Relaxed surfaces of TlPb5Cs6Br18 (P-1)

Miller indices refer to the conventional cell with roughly a = 11.5 Å, b = 14.1 Å, c = 16.4 Å, alpha = 71.2°, beta = 87.4°, gamma = 67.5°. A slab's termination, or an adsorbate's site, needn't be the most stable one. Unless it was free, the lattice is the bulk crystal's, which may come from another functional.

A (100) slab (36 Br, 12 Cs, 10 Pb and 2 Tl atoms), relaxed in r2SCAN+rVV10 with the first 22 atoms held:
60
Lattice="14.148 0 0 5.2075 15.5348 0 0 0 27.8797" pbc="T T F"
Cs 13.725 0.188 12.069
Br 10.074 12.094 12.317
Br 14.991 3.515 12.616
Br 9.69 7.87 12.936
Br 12.053 15.474 12.882
Cs 16.398 8.595 13.024
Br 17.164 12.467 12.976
Br 7.944 3.952 13.438
Pb 6.944 6.787 13.522
Tl 9.548 14.554 13.522
Br 5.944 9.622 13.606
Cs 11.638 4.979 14.02
Br 10.872 1.107 14.067
Br 4.197 5.704 14.107
Br 7.042 13.635 14.161
Br 13.044 10.059 14.427
Br 3.814 1.48 14.727
Cs 14.31 13.386 14.974
Pb 2.081 4.011 15.279
Pb 4.777 11.772 15.302
Br 14.586 6.383 15.637
Cs 9.288 10.159 15.715
Tl 4.668 7.184 8.269
Br 7.368 2.145 9.307
Br 5.312 13.296 9.573
Cs 11.971 14.168 9.639
Br 3.752 9.578 9.883
Br 2.691 5.663 9.981
Pb 16.87 12.316 10.139
Pb 14.158 4.738 10.243
Br 15.538 15.032 10.261
Br 6.609 6.737 10.398
Cs 7.199 10.41 10.541
Br 13.902 11.233 10.589
Br 11.462 3.384 10.709
Br 8.634 15.414 11.077
Pb 9.106 1.884 11.52
Br 13.422 7.08 11.548
Cs 4.847 3.246 11.561
Pb 11.883 9.689 11.963
Br 16.686 10.23 16.132
Br 10.496 13.536 16.051
Br 7.497 6.91 16.331
Br 13.976 2.306 16.448
Cs 6.483 3.413 16.731
Pb 11.263 1.298 16.845
Br 17.685 14.029 16.763
Br 10.301 3.937 17.22
Br 8.316 0.368 17.421
Pb 13.963 9.068 17.38
Cs 7.034 14.947 17.476
Br 6.414 11.192 17.603
Br 11.43 7.933 17.775
Br 3.095 4.414 17.909
Cs 4.396 7.837 17.894
Br 13.388 11.811 18.19
Pb 11.628 14.264 18.605
Cs 13.457 5.105 18.798
Br 4.699 0.906 18.953
Br 15.291 8.022 19.627

A (110) slab (72 Br, 24 Cs, 20 Pb and 4 Tl atoms), relaxed in r2SCAN+rVV10 with the first 69 atoms held:
120
Lattice="14.5212 0 0 4.5661 15.7353 0 0 0 36.2696" pbc="T T F"
Br 5.867 4.051 12.614
Cs 9.679 14.495 12.561
Cs 6.673 7.64 12.898
Br 12.516 3.118 13.116
Br 14.231 6.986 13.09
Br 8.734 10.808 13.106
Br 16.731 14.833 13.227
Pb 16.633 8.718 13.474
Pb 14.394 0.862 13.556
Cs 12.101 9.894 13.76
Br 4.516 10.392 13.841
Br 6.328 14.312 13.832
Br 9.966 6.579 13.928
Br 2.367 2.727 14.011
Cs 9.16 2.863 14.403
Br 12.871 13.405 14.482
Br 3.517 6.385 14.989
Tl 4.591 3.818 15.192
Pb 6.874 11.686 15.192
Br 5.665 1.252 15.394
Br 15.398 9.968 15.902
Cs 14.543 4.774 15.981
Br 6.815 4.91 16.372
Br 13.736 1.058 16.455
Br 9.231 12.98 16.542
Br 7.42 9.06 16.552
Cs 16.167 13.478 16.623
Pb 9.308 6.775 16.827
Pb 11.636 14.654 16.91
Br 11.538 8.539 17.157
Br 9.471 0.651 17.294
Br 11.187 4.519 17.268
Br 5.013 12.565 17.277
Cs 7.074 15.732 17.485
Br 3.314 3.586 17.769
Cs 4.068 8.877 17.823
Br 12.848 12.504 18.447
Pb 14.048 9.706 18.557
Pb 11.834 1.861 18.657
Br 15.261 6.964 18.801
Br 5.984 0.133 19.403
Cs 9.556 10.676 19.355
Br 8.743 6.836 19.771
Br 16.29 10.951 19.786
Cs 6.662 3.64 19.865
Br 14.248 3.054 20.003
Br 17.003 15.13 19.981
Pb 2.108 4.773 20.32
Tl 4.391 12.641 20.32
Br 4.489 6.492 20.637
Br 6.301 10.152 20.66
Cs 12.075 5.906 20.776
Br 9.995 2.71 20.869
Br 7.013 14.33 20.855
Br 12.753 9.413 21.237
Cs 13.747 14.605 21.286
Br 3.476 2.582 21.839
Pb 6.903 7.686 21.984
Pb 9.255 15.576 22.083
Br 10.455 12.777 22.193
Cs 14.669 0.669 22.818
Br 15.423 5.96 22.871
Cs 16.229 9.549 23.155
Br 9.266 8.896 23.347
Br 7.55 5.027 23.373
Br 3.769 12.717 23.363
Br 7.2 1.007 23.484
Pb 11.667 10.628 23.731
Pb 9.429 2.771 23.813
Br 3.235 10.846 7.67
Pb 4.411 8.413 8.325
Pb 2.371 0.114 8.659
Cs 14.417 10.349 8.929
Br 5.2 5.343 9.034
Br 15.585 13.913 9.243
Br 13.417 4.7 9.398
Br 7.513 13.425 9.699
Cs 11.391 1.71 9.949
Br 6.243 9.606 9.969
Pb 6.786 3.211 10.103
Tl 9.382 10.599 10.091
Br 4.067 1.49 10.322
Br 11.63 8.432 10.341
Br 0.246 0.588 10.357
Br 9.217 4.648 10.444
Br 2.566 8.066 10.427
Br 11.894 12.441 10.556
Cs 4.085 12.541 10.944
Cs 2.075 4.576 11.009
Br 8.193 0.778 11.496
Pb 11.91 5.824 11.563
Pb 14.147 13.834 11.759
Br 15.378 11.059 12.227
Br 11.188 0.332 24.129
Br 12.246 4.318 24.15
Br 14.091 12.323 24.234
Br 5.007 8.389 24.263
Cs 7.117 11.69 24.264
Cs 4.211 4.664 24.695
Br 7.838 15.218 24.76
Br 12.924 8.193 25.118
Tl 14.149 5.721 25.501
Br 1.039 2.906 25.646
Pb 16.618 13.465 25.677
Br 10.62 11.698 26.22
Cs 9.428 6.623 26.253
Br 16.342 6.837 26.475
Cs 11.896 15.155 26.548
Br 8.913 2.914 26.631
Br 17.179 10.786 26.634
Br 4.468 14.826 26.703
Pb 2.444 0.894 27.054
Pb 4.949 8.432 27.139
Br 4.913 2.107 27.169
Cs 12.157 1.782 27.323
Br 7.37 9.7 27.256
Br 6.093 5.936 27.43
Cs 13.817 10.705 27.639
Br 12.868 5.329 27.818
Br 14.962 14.171 28.031

A (001) slab (36 Br, 12 Cs, 10 Pb and 2 Tl atoms), relaxed in r2SCAN+rVV10 with the first 26 atoms held:
60
Lattice="11.5545 0 0 5.3143 13.112 0 0 0 31.786" pbc="T T F"
Br 11.335 1.819 12.52
Cs 8.797 4.323 12.933
Br 14.723 8.108 13.031
Br 6.413 10.998 13.143
Cs 2.937 4.148 13.248
Br 11.438 10.406 13.925
Br 3.613 0.823 14.48
Pb 0.725 0.177 14.817
Pb 6.518 0.099 14.866
Br 11.487 6.214 14.864
Br 6.814 7.066 14.992
Br 14.727 12.551 15.296
Br 6.873 2.941 15.793
Cs 3.867 9.191 16.394
Br 11.92 2.768 16.567
Cs 9.37 9.078 16.629
Br 3.436 5.278 16.725
Br 6.828 11.584 17.115
Pb 6.415 5.36 17.425
Tl 12.192 5.36 17.425
Br 11.317 12.249 17.734
Br 9.394 5.443 18.124
Cs 3.46 1.643 18.22
Br 12.465 7.953 18.282
Cs 8.964 1.53 18.455
Br 5.957 7.78 19.056
Cs 9.316 6.913 8.794
Br 5.498 12.821 9.073
Br 9.151 3.352 9.306
Br 6.41 9.07 9.436
Tl 6.161 2.632 9.535
Pb 11.963 2.358 9.763
Br 11.934 9.529 9.882
Br 3.234 2.012 10.41
Br 12.105 5.452 10.774
Br 5.83 5.258 11.137
Cs 9.146 11.656 11.063
Cs 14.724 11.551 11.444
Pb 6.066 8.019 11.997
Br 6.934 1.016 12.09
Br 8.972 7.911 12.14
Pb 11.932 7.943 12.242
Br 15.01 11.194 19.544
Br 5.967 3.621 19.967
Pb 6.37 10.524 20.06
Pb 12.087 10.543 20.101
Br 12.87 4.505 20.258
Br 9.229 9.82 20.258
Br 1.28 0.462 20.985
Cs 9.875 6.612 21.512
Br 11.791 12.985 21.586
Cs 3.953 6.704 21.764
Br 9.531 2.614 21.997
Pb 12.503 2.768 22.427
Br 12.742 8.937 22.47
Pb 6.54 2.917 22.624
Br 5.858 9.622 22.699
Cs 14.854 11.969 23.029
Br 3.664 3.313 23.335
Br 7.009 5.557 23.362

A (012) slab (72 Br, 24 Cs, 20 Pb and 4 Tl atoms), relaxed in r2SCAN+rVV10 with the first 55 atoms held:
120
Lattice="11.5545 0 0 -1.5638 25.9731 0 0 0 32.5546" pbc="T T F"
Br 10.634 11.504 12.517
Br 4.159 24.778 12.645
Br 8.557 4.945 12.986
Br -0.05 15.716 13.224
Br 5.176 2.713 13.336
Cs 7.233 22.907 13.348
Cs 1.373 22.579 13.498
Cs 3.015 9.019 13.842
Br 0.776 2.912 14.004
Cs 8.71 8.691 13.992
Br 4.439 15.882 14.116
Br 8.95 0.68 14.354
Br 0.229 6.82 14.695
Br 2.339 12.423 14.833
Br 5.309 20.094 14.823
Pb 5.227 13.143 14.947
Pb 0.288 0.22 14.989
Pb 6.056 0.332 15.021
Pb -0.566 13.235 14.955
Br 8.094 14.021 15.001
Br 5.234 6.439 15.083
Br 10.356 19.493 15.342
Br 1.605 25.889 15.682
Br 6.172 10.456 15.814
Cs 1.896 17.606 16
Br 9.923 23.276 16.026
Cs 7.4 17.375 16.121
Cs 9.447 3.993 16.412
Cs 3.257 3.739 16.541
Br 10.48 10.916 16.555
Br 5.25 23.884 16.636
Br 1.872 21.416 16.964
Br -0.171 14.928 17.38
Br 6.413 2.171 17.494
Br 8.429 7.206 17.527
Tl -0.144 8.079 17.575
Pb 5.633 8.079 17.575
Br 2.837 8.952 17.622
Tl -0.926 21.065 17.575
Pb 4.851 21.065 17.575
Br 4.854 13.987 17.656
Br 11.438 1.229 17.769
Br 7.83 20.714 18.186
Br 4.453 18.247 18.513
Br 0.786 5.241 18.594
Cs 8.009 12.419 18.608
Cs 1.82 12.165 18.737
Cs 2.303 24.756 19.028
Br -0.22 18.855 19.123
Cs 7.807 24.525 19.15
Br 5.095 5.701 19.336
Br 8.098 16.241 19.468
Br -0.653 22.637 19.807
Br 3.173 2.136 20.148
Br 6.033 9.719 20.067
Br 8.434 10.529 9.028
Cs 2.423 19.222 9.008
Cs 8.394 6.478 9.087
Br -0.168 13.443 9.074
Br 5.84 4.066 9.641
Br 10.924 3.764 9.718
Br -0.621 17.466 9.671
Br 1.564 22.603 9.735
Tl 5.539 10.556 9.786
Tl 4.567 23.593 9.764
Pb -0.335 10.787 9.853
Pb -1.238 23.499 9.888
Br 4.67 16.633 9.956
Br 2.559 10.521 10.071
Br 7.571 24.505 10.119
Br 5.31 20.851 10.719
Cs 2.657 2.371 10.792
Br 10.878 7.905 11.009
Cs 8.217 1.831 11.121
Cs 8.577 14.451 11.108
Br 6.148 8.221 11.423
Cs 2.553 14.092 11.383
Br 2.779 5.868 11.635
Br 9.908 21.381 11.62
Br 5.726 12.356 12.028
Br -0.587 25.273 11.977
Pb -0.103 5.338 12.202
Pb 5.601 5.399 12.275
Pb 5.011 18.286 12.269
Pb -0.828 18.369 12.27
Br 7.869 17.619 12.546
Br 2.059 19.122 12.572
Br 8.952 3.527 20.183
Pb 5.143 15.806 20.201
Pb -0.547 16.053 20.202
Pb 0.269 2.933 20.39
Pb 6.072 2.878 20.389
Br 4.312 22.029 20.409
Br 10.612 9.154 20.644
Br 2.269 15.45 20.804
Br 6.612 0.128 21.087
Cs 2.47 7.193 21.134
Br 10.51 13.14 21.139
Br 5.808 13.279 21.423
Cs 7.886 6.735 21.488
Cs 8.15 19.433 21.616
Br -0.004 0.363 21.83
Br 2.418 10.748 22.021
Cs 2.42 19.092 21.953
Br 7.716 22.893 22.37
Pb -0.912 23.373 22.64
Br 0.724 4.452 22.722
Pb 5.34 10.49 22.716
Pb -0.51 10.874 22.731
Br 5.569 17.18 22.672
Br -0.921 17.026 22.835
Br 1.902 24.236 22.826
Pb 4.821 23.354 22.876
Br 5.798 3.909 23.001
Br -0.473 20.779 23.441
Br 5.119 7.84 23.511
Cs 2.997 1.795 23.641
Cs 8.087 14.706 23.565
Br 8.252 10.854 23.651
Br 4.583 20.954 24.166

A (012) slab (72 Br, 24 Cs, 20 Pb and 4 Tl atoms), relaxed in r2SCAN+rVV10 with the first 55 atoms held:
120
Lattice="11.5545 0 0 -1.5638 25.9731 0 0 0 32.5546" pbc="T T F"
Br 10.634 11.504 12.517
Br 4.159 24.778 12.645
Br 8.557 4.945 12.986
Br -0.05 15.716 13.224
Br 5.176 2.713 13.336
Cs 7.233 22.907 13.348
Cs 1.373 22.579 13.498
Cs 3.015 9.019 13.842
Br 0.776 2.912 14.004
Cs 8.71 8.691 13.992
Br 4.439 15.882 14.116
Br 8.95 0.68 14.354
Br 0.229 6.82 14.695
Br 2.339 12.423 14.833
Br 5.309 20.094 14.823
Pb 5.227 13.143 14.947
Pb 0.288 0.22 14.989
Pb 6.056 0.332 15.021
Pb -0.566 13.235 14.955
Br 8.094 14.021 15.001
Br 5.234 6.439 15.083
Br 10.356 19.493 15.342
Br 1.605 25.889 15.682
Br 6.172 10.456 15.814
Cs 1.896 17.606 16
Br 9.923 23.276 16.026
Cs 7.4 17.375 16.121
Cs 9.447 3.993 16.412
Cs 3.257 3.739 16.541
Br 10.48 10.916 16.555
Br 5.25 23.884 16.636
Br 1.872 21.416 16.964
Br -0.171 14.928 17.38
Br 6.413 2.171 17.494
Br 8.429 7.206 17.527
Tl -0.144 8.079 17.575
Pb 5.633 8.079 17.575
Br 2.837 8.952 17.622
Tl -0.926 21.065 17.575
Pb 4.851 21.065 17.575
Br 4.854 13.987 17.656
Br 11.438 1.229 17.769
Br 7.83 20.714 18.186
Br 4.453 18.247 18.513
Br 0.786 5.241 18.594
Cs 8.009 12.419 18.608
Cs 1.82 12.165 18.737
Cs 2.303 24.756 19.028
Br -0.22 18.855 19.123
Cs 7.807 24.525 19.15
Br 5.095 5.701 19.336
Br 8.098 16.241 19.468
Br -0.653 22.637 19.807
Br 3.173 2.136 20.148
Br 6.033 9.719 20.067
Br 8.484 10.454 8.91
Cs 8.377 6.55 9.046
Cs 2.405 19.241 9.011
Br -0.124 13.424 9.062
Br 5.851 4.09 9.638
Br 10.929 3.777 9.726
Tl 5.551 10.576 9.742
Br -0.631 17.471 9.676
Br 1.569 22.638 9.729
Tl 4.568 23.59 9.759
Pb -0.309 10.762 9.85
Pb -1.24 23.509 9.89
Br 4.646 16.652 9.952
Br 7.572 24.507 10.12
Br 2.559 10.489 10.324
Br 5.302 20.853 10.729
Cs 2.666 2.376 10.793
Br 10.859 7.887 11.024
Cs 8.212 1.843 11.119
Cs 8.609 14.438 11.089
Br 6.168 8.22 11.427
Cs 2.567 14.07 11.389
Br 2.773 5.864 11.637
Br 9.917 21.387 11.622
Br 5.768 12.38 12.04
Br -0.587 25.278 11.983
Pb -0.108 5.339 12.2
Pb 5.605 5.42 12.265
Pb 5.002 18.281 12.269
Pb -0.835 18.364 12.276
Br 7.862 17.62 12.534
Br 2.052 19.117 12.57
Br 8.945 3.571 20.17
Pb 5.146 15.806 20.191
Pb -0.548 16.055 20.194
Pb 0.259 2.931 20.396
Pb 6.075 2.882 20.38
Br 4.317 22.031 20.408
Br 10.624 9.15 20.621
Br 2.271 15.462 20.78
Br 6.614 0.136 21.089
Cs 2.471 7.183 21.14
Br 10.514 13.138 21.139
Br 5.803 13.279 21.427
Cs 7.885 6.754 21.49
Cs 8.155 19.435 21.612
Br 0 0.356 21.83
Cs 2.423 19.093 21.946
Br 2.416 10.746 22.031
Br 7.719 22.896 22.376
Pb -0.909 23.365 22.644
Br 0.723 4.449 22.731
Pb 5.34 10.492 22.714
Pb -0.506 10.866 22.716
Br 5.571 17.18 22.666
Br -0.918 17.022 22.834
Br 1.907 24.227 22.827
Pb 4.824 23.355 22.875
Br 5.795 3.918 22.99
Br -0.469 20.769 23.44
Br 5.116 7.843 23.518
Cs 2.999 1.789 23.633
Br 8.251 10.83 23.62
Cs 8.088 14.709 23.559
Br 4.577 20.96 24.169

A (01-1) slab (72 Br, 24 Cs, 20 Pb and 4 Tl atoms), relaxed in r2SCAN+rVV10 with the first 59 atoms held:
120
Lattice="11.5545 0 0 5.6022 24.0943 0 0 0 33.0692" pbc="T T F"
Br 11.146 0.062 12.355
Br 10.041 8.562 12.883
Br 5.552 9.469 12.931
Pb 10.598 21.063 12.907
Tl 16.375 21.063 12.907
Br 4.447 17.969 13.459
Br 7.801 20.813 13.745
Br 13.447 14.756 13.83
Cs 13.002 6.264 13.867
Br 10.997 18.257 13.92
Cs 7.498 6.328 14.12
Br 10.055 3.735 14.156
Cs 8.072 0.31 14.338
Pb 10.567 15.359 14.288
Pb 4.78 15.302 14.388
Br 5.382 3 14.605
Br 10.162 12.42 14.62
Cs 2.377 0.378 14.692
Br 13.451 9.895 14.946
Br 7.674 15.869 14.883
Br 5.137 12.468 15.6
Br 11.136 22.22 15.63
Pb 10.556 9.666 15.7
Pb 4.763 9.637 15.787
Br 15.444 21.392 15.904
Br 4.404 6.527 16.109
Br 7.652 9.359 16.461
Br 1.878 3.477 16.632
Cs 6.784 18.978 16.608
Br 10.912 6.892 16.814
Cs 12.974 19.045 16.885
Tl 4.676 3.989 17.116
Pb 10.454 3.989 17.116
Br 11.055 15.689 17.135
Br 3.9 16.384 17.097
Cs 13.536 13.028 17.347
Br 9.996 1.087 17.418
Br 7.475 4.501 17.6
Cs 8.171 13.094 17.624
Br 7.303 22.714 17.771
Br 4.949 1.451 18.123
Br 11.065 10.681 18.328
Pb 10.192 22.436 18.445
Pb 15.953 22.407 18.532
Br 3.819 9.853 18.602
Br 9.818 19.604 18.632
Br 7.281 16.204 19.349
Br 13.058 22.178 19.286
Cs 6.976 7.6 19.54
Br 3.971 4.979 19.627
Br 4.793 19.653 19.612
Pb 10.175 16.771 19.844
Cs 12.835 7.669 19.894
Pb 4.388 16.714 19.944
Cs 1.854 1.65 20.112
Br 10.852 4.244 20.076
Br 3.958 13.816 20.312
Cs 7.905 1.714 20.365
Br 13.062 17.316 20.402
Tl 10.552 14.184 8.44
Br 11.376 1.871 8.626
Cs 7.656 4.678 8.563
Br 7.561 14.805 8.64
Br 4.692 2.354 8.687
Pb 4.678 14.661 8.662
Br 4.452 17.388 8.763
Cs 2.219 4.861 8.967
Br 7.825 8.306 9.169
Br 4.976 11.338 9.379
Br 13.421 14.392 9.448
Cs 14.464 23.109 9.449
Cs 7.901 23.313 9.725
Br 10.786 11.44 9.996
Br 5.48 20.841 9.965
Pb 10.644 8.614 10.131
Pb 5.07 8.698 10.242
Br 10.044 20.265 10.197
Br 10.581 5.56 10.304
Br 2.073 8.198 10.659
Br 7.961 2.124 11.007
Br 5.314 5.666 11.101
Cs 13.217 17.534 11.131
Cs 7.362 17.763 11.059
Br 10.123 15.269 11.34
Pb 10.85 2.737 11.361
Pb 5.071 2.725 11.548
Br 5.093 14.536 11.549
Cs 7.838 12.369 11.726
Cs 13.874 11.859 11.88
Br 2.181 3.149 12.098
Br 10.442 23.955 12.087
Br 13.451 21.277 12.28
Br 10.553 13.799 20.412
Br 7.442 11.303 20.669
Tl 10.179 11.177 21.407
Pb 4.388 11.142 21.469
Br 16.66 23.262 21.483
Br 9.795 22.29 21.575
Br 9.857 8.487 21.666
Br 12.971 10.939 21.7
Br 7.394 4.972 21.854
Br 4.55 8.087 22.181
Br 4.608 2.092 22.326
Cs 13.596 20.194 22.26
Pb 4.489 5.268 22.463
Cs 7.073 19.947 22.471
Br 9.717 17.326 22.636
Pb 10.241 5.231 22.683
Cs 7.258 14.521 22.679
Br 1.619 5.392 22.914
Br 4.651 17.109 22.862
Cs 13.154 14.522 23.003
Br 13.215 23.586 23.348
Br 10.175 2.635 23.536
Pb 10.319 23.847 23.827
Br 9.895 12.159 23.85
Br 4.543 12.426 23.936
Pb 16.168 23.59 24.252
Br 7.517 23.329 24.618
Br 15.981 20.874 24.755

A (01-1) slab (72 Br, 24 Cs, 20 Pb and 4 Tl atoms), relaxed in r2SCAN+rVV10 with the first 59 atoms held:
120
Lattice="11.5545 0 0 5.6022 24.0943 0 0 0 33.0692" pbc="T T F"
Br 11.146 0.062 12.355
Br 10.041 8.562 12.883
Br 5.552 9.469 12.931
Pb 10.598 21.063 12.907
Tl 16.375 21.063 12.907
Br 4.447 17.969 13.459
Br 7.801 20.813 13.745
Br 13.447 14.756 13.83
Cs 13.002 6.264 13.867
Br 10.997 18.257 13.92
Cs 7.498 6.328 14.12
Br 10.055 3.735 14.156
Cs 8.072 0.31 14.338
Pb 10.567 15.359 14.288
Pb 4.78 15.302 14.388
Br 5.382 3 14.605
Br 10.162 12.42 14.62
Cs 2.377 0.378 14.692
Br 13.451 9.895 14.946
Br 7.674 15.869 14.883
Br 5.137 12.468 15.6
Br 11.136 22.22 15.63
Pb 10.556 9.666 15.7
Pb 4.763 9.637 15.787
Br 15.444 21.392 15.904
Br 4.404 6.527 16.109
Br 7.652 9.359 16.461
Br 1.878 3.477 16.632
Cs 6.784 18.978 16.608
Br 10.912 6.892 16.814
Cs 12.974 19.045 16.885
Tl 4.676 3.989 17.116
Pb 10.454 3.989 17.116
Br 11.055 15.689 17.135
Br 3.9 16.384 17.097
Cs 13.536 13.028 17.347
Br 9.996 1.087 17.418
Br 7.475 4.501 17.6
Cs 8.171 13.094 17.624
Br 7.303 22.714 17.771
Br 4.949 1.451 18.123
Br 11.065 10.681 18.328
Pb 10.192 22.436 18.445
Pb 15.953 22.407 18.532
Br 3.819 9.853 18.602
Br 9.818 19.604 18.632
Br 7.281 16.204 19.349
Br 13.058 22.178 19.286
Cs 6.976 7.6 19.54
Br 3.971 4.979 19.627
Br 4.793 19.653 19.612
Pb 10.175 16.771 19.844
Cs 12.835 7.669 19.894
Pb 4.388 16.714 19.944
Cs 1.854 1.65 20.112
Br 10.852 4.244 20.076
Br 3.958 13.816 20.312
Cs 7.905 1.714 20.365
Br 13.062 17.316 20.402
Tl 10.565 14.194 8.452
Br 11.381 1.872 8.626
Cs 7.658 4.694 8.569
Br 7.566 14.787 8.616
Br 4.701 2.362 8.683
Pb 4.683 14.661 8.673
Br 4.462 17.389 8.768
Cs 2.22 4.863 8.963
Br 7.83 8.325 9.198
Br 4.971 11.336 9.376
Cs 14.467 23.123 9.448
Br 13.427 14.402 9.47
Cs 7.9 23.297 9.725
Br 10.814 11.439 9.992
Br 5.468 20.839 9.968
Pb 10.657 8.616 10.134
Pb 5.068 8.698 10.243
Br 10.048 20.259 10.197
Br 10.587 5.561 10.307
Br 2.076 8.2 10.668
Br 7.963 2.142 11.017
Br 5.311 5.669 11.105
Cs 13.214 17.557 11.126
Cs 7.364 17.764 11.06
Br 10.113 15.272 11.342
Pb 10.855 2.736 11.36
Pb 5.072 2.724 11.542
Br 5.121 14.533 11.554
Cs 7.853 12.348 11.708
Cs 13.89 11.861 11.886
Br 2.183 3.148 12.093
Br 10.44 23.958 12.085
Br 13.451 21.287 12.27
Br 10.557 13.8 20.41
Br 7.44 11.301 20.663
Tl 10.177 11.176 21.403
Pb 4.384 11.142 21.471
Br 16.655 23.27 21.477
Br 9.785 22.29 21.574
Br 9.857 8.482 21.666
Br 12.971 10.936 21.705
Br 7.394 4.986 21.876
Br 4.538 8.082 22.174
Br 4.622 2.089 22.312
Cs 13.621 20.191 22.265
Pb 4.492 5.263 22.464
Cs 7.079 19.938 22.457
Br 9.715 17.319 22.639
Pb 10.247 5.235 22.683
Cs 7.258 14.518 22.677
Br 1.623 5.374 22.919
Br 4.654 17.11 22.862
Cs 13.153 14.521 23.003
Br 13.219 23.582 23.351
Br 10.158 2.639 23.538
Br 9.896 12.159 23.847
Pb 10.318 23.85 23.823
Br 4.542 12.428 23.937
Pb 16.156 23.604 24.245
Br 7.513 23.438 24.601
Br 16.017 20.882 24.752

A (10-1) slab (72 Br, 24 Cs, 20 Pb and 4 Tl atoms), relaxed in r2SCAN+rVV10 with the first 66 atoms held:
120
Lattice="14.148 0 0 -4.6005 18.0427 0 0 0 35.4621" pbc="T T F"
Br 11.094 7.517 12.754
Cs 9.288 15.793 12.917
Pb 2.17 2.756 13.14
Pb 6.944 11.777 13.14
Cs 4.6 7.761 13.364
Br 2.794 16.037 13.526
Br 6.46 17.814 13.891
Br 3.9 0.531 14.16
Br 0.843 8.602 14.344
Br 4.197 11.249 14.253
Cs -2.51 10.613 14.611
Cs 6.725 2.765 14.701
Br 10.395 4.027 14.658
Pb 9.111 6.703 14.651
Br 7.944 9.441 14.748
Pb -0.075 15.673 14.652
Br 0.1 2.043 15.123
Br 3.365 4.761 15.121
Br 0.438 12.701 15.085
Br 7.318 13.665 15.349
Br -2.648 15.168 15.752
Cs -0.423 5.595 15.869
Pb 11.48 1.628 16.234
Pb 2.081 10.576 16.199
Br 6.845 5.875 16.672
Cs 4.693 15.65 16.679
Br 10.872 7.517 16.937
Br 3.814 8.208 17.249
Br 8.733 1.176 17.307
Br 0.904 16.439 17.371
Cs 2.103 0.241 17.679
Tl 4.34 5.511 17.731
Br 10.314 11.614 17.745
Tl 9.114 14.533 17.731
Br 7.914 17.451 17.717
Cs 6.577 10.782 17.783
Br 3.176 12.626 18.091
Br 4.866 2.814 18.213
Br -0.053 9.847 18.155
Br 11.957 3.505 18.525
Br 1.835 5.147 18.79
Cs -0.613 13.415 18.783
Pb 11.348 9.395 19.229
Pb 6.599 0.446 19.263
Cs 9.103 5.427 19.594
Br 6.727 13.897 19.71
Br -3.238 15.4 20.113
Br 5.315 6.262 20.341
Br 8.58 8.98 20.339
Br 3.642 16.364 20.377
Br 0.736 1.582 20.714
Pb -0.431 4.319 20.811
Br -1.715 6.996 20.804
Cs 1.955 8.258 20.761
Pb 4.154 13.392 20.81
Cs 11.191 0.41 20.852
Br 7.837 2.42 21.118
Br -0.118 17.816 21.209
Br 4.78 10.492 21.302
Br -2.38 11.251 21.571
Br 1.286 13.029 21.936
Cs 4.08 3.261 22.098
Pb 6.51 8.267 22.322
Pb -2.864 17.288 22.322
Cs 8.94 13.272 22.545
Br 11.734 3.505 22.708
Br 10.114 11.264 8.145
Tl 0.002 0.057 8.484
Cs 7.096 13.145 8.674
Br 6.126 6.587 8.855
Br 9.96 15.218 9.251
Br 9.852 4.909 9.441
Br 2.978 15.745 9.517
Br 6.847 17.691 9.577
Pb -2.566 12.861 9.936
Pb 7.159 4.319 9.977
Cs 8.994 8.377 10.014
Br 2.512 8.875 10.705
Cs 0.326 17.927 10.741
Br 6.109 10.323 10.81
Br 1.029 0.834 11.222
Br -0.871 10.783 11.316
Br 4.429 3.407 11.402
Br 8.127 1.554 11.461
Pb 4.694 16.924 11.471
Cs 11.759 2.721 11.613
Pb 0.09 8.021 11.621
Cs 2.263 12.766 11.649
Br 5.967 14.207 11.782
Br 9.716 12.264 11.986
Br -1.066 14.862 11.975
Br 0.446 5.026 12.286
Br 7.358 5.713 12.479
Br 1.329 5.241 23.022
Br 8.272 5.994 23.157
Br 5.102 14.281 23.457
Br 8.528 16.801 23.462
Br -1.747 14.904 23.61
Pb 8.747 3.05 23.76
Cs 1.893 16.237 23.765
Cs 10.942 8.426 23.906
Pb -0.641 12.138 23.992
Br 4.201 7.573 24.075
Br 0.556 9.422 24.057
Br 9.58 0.329 24.171
Br 7.601 10.096 24.159
Br 6.195 2.246 24.791
Cs 3.977 11.147 24.809
Br 2.6 0.596 24.893
Pb 1.44 6.793 25.399
Cs -0.407 2.506 25.466
Br -2.878 11.663 25.63
Pb 6.76 16.091 25.617
Br -1.214 6.06 25.922
Br 1.073 13.293 25.954
Br 8.005 13.668 26.101
Br 2.472 4.389 26.716
Cs -3.037 15.143 26.832
Tl 4.188 2.005 27.046
Br 8.449 17.544 27.364
